Relaxed structures from a DFT study of these cases:
- a full inhibitor layer of bis(dimethylamino)dimethylsilane (bound by SiMe2(NMe2)2 + 2 H* → SiC4H13N* + C2H7N) on amorphous WO3 with 4.1 OH per nm² (a model of tungsten's native oxide)
- an inhibitor layer of bis(dimethylamino)dimethylsilane (bound by SiMe2(NMe2)2 + 2 H* → SiC4H13N* + C2H7N) on amorphous WO3 with 4.1 OH per nm² (a model of tungsten's native oxide)

They can include metastable forms and reference structures, such as a clean host or a free molecule. Learned potentials proposed many of the starting structures, and made any amorphous part.

A slab (C8H28N2O75Si2W24), relaxed in r2SCAN+rVV10 with the first 41 atoms held:
139
Lattice="13 0 0 -6.5 11.2583 0 0 0 30" pbc="T T F"
O 9.265 6.312 6
O 4.03 7.802 6.834
O 5.083 1.396 6.901
O 6.802 7.093 6.995
W 8.525 6.497 7.505
O 9.619 2.319 7.848
W 5.19 7.299 7.954
O -4.59 11.031 8.09
O 8.461 4.839 8.161
O -3.351 7.589 8.39
W 5.209 1.922 8.495
O -0.436 8.037 8.541
O 4.078 3.421 8.591
O 6.772 2.964 8.651
O 0 2.267 8.779
O 4.562 5.848 8.786
O 1.914 5.646 9.039
W 8.707 3.062 9.056
O 5.324 8.605 9.173
O 6.236 0.538 9.312
O -2.498 9.727 9.434
O 3.776 1.086 9.534
O 7.17 6.813 9.628
W -1.751 8.041 9.59
W 3.143 4.679 9.686
W -3.952 10.958 9.659
O -5.116 9.355 10.006
O -2.032 6.262 10.066
O 8.383 1.628 10.191
O 9.856 3.882 10.182
O 2.038 3.284 10.321
W 0.402 2.379 10.408
O 1.269 0.734 10.642
W 6.707 8.163 10.662
O -0.513 4.042 10.75
W 7.045 0.512 11.014
O 11.819 1.503 11.228
O 2.555 7.682 11.188
O 1.342 10.29 11.179
O 3.686 5.254 11.291
O -0.996 8.367 11.286
O 5.687 9.837 11.343
W -1.936 4.96 11.424
O 5.277 7.285 11.614
O 5.395 0.155 11.765
O -3.497 10.395 11.79
O 9.213 5.721 11.997
O 7.737 7.891 12.198
W 5.105 11.243 12.225
W 3.586 7.044 12.365
O 7.24 1.694 12.519
O -1.03 6.083 12.452
O 3.269 1.69 12.6
O 3.44 10.982 12.727
O 0.663 2.79 12.845
O 10.541 3.734 12.776
W 3.893 0.148 12.946
W -0.776 8.157 13.28
O 1.031 8.854 13.267
W 8.73 6.778 13.35
O -2.734 7.696 13.358
O 2.333 6.044 13.457
O 3.632 8.479 13.536
O 12.589 0.029 13.674
O -1.418 9.712 13.802
O 4.615 5.861 14.066
O 7.223 5.94 14.066
O 5.295 0.967 14.223
W 6.797 1.942 14.328
O 6.089 3.529 14.333
W 2.322 9.771 14.27
O 7.945 0.048 14.448
O 8.616 2.867 14.504
W 0.74 3.243 14.521
O -3.743 10.983 14.532
W 10.184 3.703 14.649
O 9.657 5.453 14.582
O 2.618 3.503 14.725
O -0.892 4.07 14.717
O 10.903 1.825 14.803
O -0.448 7.278 14.754
O -4.746 8.234 14.861
W 3.108 5.329 15.065
H 0.462 5.801 15.27
O 3.972 10.486 15.311
O 0.421 1.807 15.526
O 1.096 5.067 15.464
W 6.131 5.475 15.557
W -4.664 9.845 15.598
W 11.713 0.471 15.709
O 1.882 9.005 15.788
H 2.39 7.594 16.085
O 6.7 10.458 16.083
H -1.146 10.565 16.079
O 6.924 1.686 16.224
O 4.459 4.674 16.185
O 2.872 6.726 16.236
O 6.023 7.005 16.319
O 10.277 3.783 16.583
O 7.247 4.623 16.615
H -0.634 8.944 16.578
H -3.624 6.87 16.733
H -1.189 6.521 16.785
H 1.15 10.313 16.779
C -0.831 9.958 16.927
O -3.778 9.676 17.057
O 11.363 0.875 17.337
N 0.43 10.525 17.493
H -0.051 5.483 17.638
Si 6.8 1.112 17.701
H 8.352 4.974 17.675
C -1.046 5.931 17.693
H -1.601 9.962 17.692
H 4.341 1.15 17.779
C -3.958 6.866 17.768
H 8.014 7.224 17.806
Si -2.308 4.602 17.902
H 9.187 1.278 18.295
N 9.082 5.466 18.286
C 5.148 1.453 18.449
H -3.313 7.504 18.367
H 0.897 8.71 18.443
H 5.061 2.534 18.589
H -1.06 6.602 18.558
C 8.241 1.62 18.726
H 8.246 2.711 18.685
C 0.854 9.769 18.697
H -0.982 2.932 19.013
H 1.841 10.105 19.008
C -1.847 3.521 19.329
H 4.999 0.969 19.417
H 0.132 9.93 19.497
H 10.387 2.81 19.628
C 8.616 5.435 19.689
H 7.618 5.871 19.74
H 8.182 1.313 19.772
H 8.586 4.411 20.053
H -1.553 4.119 20.195
H 9.294 6.017 20.314

A slab (H6O75W24), relaxed in r2SCAN+rVV10 with the first 41 atoms held:
105
Lattice="13 0 0 -6.5 11.2583 0 0 0 30" pbc="T T F"
O 9.265 6.312 6
O 4.03 7.802 6.834
O 5.083 1.396 6.901
O 6.802 7.093 6.995
W 8.525 6.497 7.505
O 9.619 2.319 7.848
W 5.19 7.299 7.954
O -4.59 11.031 8.09
O 8.461 4.839 8.161
O -3.351 7.589 8.39
W 5.209 1.922 8.495
O -0.436 8.037 8.541
O 4.078 3.421 8.591
O 6.772 2.964 8.651
O 0 2.267 8.779
O 4.562 5.848 8.786
O 1.914 5.646 9.039
W 8.707 3.062 9.056
O 5.324 8.605 9.173
O 6.236 0.538 9.312
O -2.498 9.727 9.434
O 3.776 1.086 9.534
O 7.17 6.813 9.628
W -1.751 8.041 9.59
W 3.143 4.679 9.686
W -3.952 10.958 9.659
O -5.116 9.355 10.006
O -2.032 6.262 10.066
O 8.383 1.628 10.191
O 9.856 3.882 10.182
O 2.038 3.284 10.321
W 0.402 2.379 10.408
O 1.269 0.734 10.642
W 6.707 8.163 10.662
O -0.513 4.042 10.75
W 7.045 0.512 11.014
O 11.819 1.503 11.228
O 2.555 7.682 11.188
O 1.342 10.29 11.179
O 3.686 5.254 11.291
O -0.996 8.367 11.286
O 5.702 9.82 11.367
W -1.935 4.938 11.46
O 5.26 7.287 11.633
O 5.372 0.194 11.74
O -3.501 10.406 11.773
O 9.234 5.726 11.985
O 7.725 7.853 12.193
W 5.107 11.244 12.227
O -1 6.111 12.44
W 3.579 7.039 12.366
O 7.253 1.66 12.522
O 3.238 1.696 12.645
O 3.451 10.988 12.723
O 10.632 3.761 12.799
W 3.879 0.15 12.947
O 0.612 2.854 12.941
W -0.718 8.169 13.173
W 8.769 6.772 13.357
O -2.721 7.711 13.35
O 1 8.679 13.376
O 2.386 5.988 13.48
O 3.575 8.449 13.578
O 12.558 0.07 13.695
O -1.377 9.707 13.653
O 7.244 5.851 14.04
O 4.658 5.847 14.12
O 5.304 0.918 14.239
W 6.798 1.882 14.331
O 8.621 2.904 14.339
O 6.073 3.465 14.392
O 7.943 0.009 14.461
W 2.413 9.776 14.461
O -3.713 10.905 14.514
W 0.709 3.252 14.622
O 9.694 5.483 14.566
W 10.154 3.689 14.748
O 2.586 3.495 14.803
O -0.622 7.167 14.824
O 8.239 8.171 14.836
O -0.934 4.056 14.884
O 10.867 1.833 14.954
H -1.426 6.651 14.999
W 3.091 5.316 15.125
O 3.975 10.46 15.337
H 0.469 5.827 15.403
O 1.096 5.079 15.542
W 6.105 5.476 15.465
O 0.398 1.777 15.582
W -4.629 9.773 15.605
W 11.777 0.469 15.778
O 1.82 8.996 15.873
O 6.731 10.43 16.077
O 7.112 1.813 16.231
O 4.459 4.687 16.202
O 2.894 6.754 16.224
H 2.309 7.564 16.224
O 6.144 6.955 16.288
H 7.665 1.134 16.631
H 7.166 3.492 16.628
O 9.938 3.821 16.599
O 7.189 4.481 16.633
H 9.171 4.268 16.991
O -3.721 9.573 17.023
O 11.419 0.785 17.4

A slab (C8H28N2O75Si2W24), relaxed in r2SCAN+rVV10 with the first 41 atoms held:
139
Lattice="13 0 0 -6.5 11.2583 0 0 0 30" pbc="T T F"
O 9.265 6.312 6
O 4.03 7.802 6.834
O 5.083 1.396 6.901
O 6.802 7.093 6.995
W 8.525 6.497 7.505
O 9.619 2.319 7.848
W 5.19 7.299 7.954
O -4.59 11.031 8.09
O 8.461 4.839 8.161
O -3.351 7.589 8.39
W 5.209 1.922 8.495
O -0.436 8.037 8.541
O 4.078 3.421 8.591
O 6.772 2.964 8.651
O 0 2.267 8.779
O 4.562 5.848 8.786
O 1.914 5.646 9.039
W 8.707 3.062 9.056
O 5.324 8.605 9.173
O 6.236 0.538 9.312
O -2.498 9.727 9.434
O 3.776 1.086 9.534
O 7.17 6.813 9.628
W -1.751 8.041 9.59
W 3.143 4.679 9.686
W -3.952 10.958 9.659
O -5.116 9.355 10.006
O -2.032 6.262 10.066
O 8.383 1.628 10.191
O 9.856 3.882 10.182
O 2.038 3.284 10.321
W 0.402 2.379 10.408
O 1.269 0.734 10.642
W 6.707 8.163 10.662
O -0.513 4.042 10.75
W 7.045 0.512 11.014
O 11.819 1.503 11.228
O 2.555 7.682 11.188
O 1.342 10.29 11.179
O 3.686 5.254 11.291
O -0.996 8.367 11.286
O 5.687 9.838 11.326
W -1.929 4.963 11.416
O 5.275 7.294 11.623
O 5.385 0.146 11.772
O -3.508 10.371 11.797
O 9.221 5.713 11.979
O 7.751 7.893 12.192
W 5.115 11.237 12.228
O -1.022 6.085 12.45
W 3.585 7.046 12.37
O 7.198 1.698 12.513
O 3.253 1.632 12.693
O 10.562 3.713 12.74
O 3.456 10.964 12.721
O 0.674 2.823 12.861
W 3.904 0.083 12.965
W 8.731 6.76 13.335
W -0.744 8.139 13.281
O 1.027 8.834 13.255
O -2.733 7.666 13.4
O 2.313 6.026 13.458
O 3.607 8.454 13.561
O 6.117 11.237 13.672
O -1.416 9.693 13.797
O 4.596 5.839 14.039
O 7.199 5.928 14.011
O 5.29 0.961 14.283
W 6.812 1.909 14.347
W 2.303 9.756 14.327
O 7.915 0.03 14.422
O 8.624 2.789 14.424
O 6.11 3.504 14.433
W 0.731 3.256 14.542
W 10.175 3.644 14.596
O 9.617 5.384 14.562
O -3.736 10.881 14.575
O 10.943 1.777 14.676
O -0.908 4.065 14.743
O -0.421 7.25 14.747
O 2.616 3.502 14.804
O 8.236 8.159 14.889
W 3.098 5.347 15.056
H 0.458 5.83 15.27
O 3.94 10.475 15.325
O 0.435 1.801 15.524
O 1.082 5.087 15.483
W 6.148 5.531 15.544
W -4.715 9.771 15.619
W 11.703 0.458 15.672
O 1.823 8.973 15.797
H -1.454 10.454 15.973
H 2.378 7.603 16.116
O 6.658 10.431 16.077
O 4.486 4.69 16.188
H -1.785 6.251 16.224
O 2.889 6.736 16.224
O 5.972 7.091 16.226
O 7.033 1.669 16.273
H 3.26 1.084 16.368
O 10.201 3.608 16.505
O 7.324 4.8 16.616
H 4.779 2.807 16.677
H -2.703 7.699 16.666
H -0.067 9.889 16.882
C -0.964 10.517 16.942
H 8.942 5.753 17.002
C -2.249 6.788 17.044
O -3.892 9.595 17.116
O 11.362 0.959 17.273
C 3.326 1.552 17.347
Si 6.127 0.936 17.379
H 2.567 2.33 17.421
N 4.673 2.167 17.482
N -3.294 5.937 17.681
H -1.627 10.104 17.703
H -0.242 4.77 17.753
H -1.499 7.042 17.793
Si 10.362 4.216 17.975
H 3.18 0.805 18.125
C -0.882 4.34 18.526
H -4.216 7.627 18.535
H 3.94 3.802 18.59
C 4.738 3.065 18.666
H -0.539 3.319 18.717
H 5.695 3.584 18.662
H 8.21 3.514 18.786
C 9.072 6.621 18.837
H 7.793 0.277 18.988
C 6.871 0.86 19.073
H 8.192 6.059 19.139
H 9.478 2.361 19.233
C 9.224 3.422 19.178
H -0.762 4.916 19.446
H 7.12 1.81 19.537
H 4.627 2.475 19.573
H 6.203 0.309 19.74
H -3.214 6.676 19.659
H 9.274 3.847 20.182
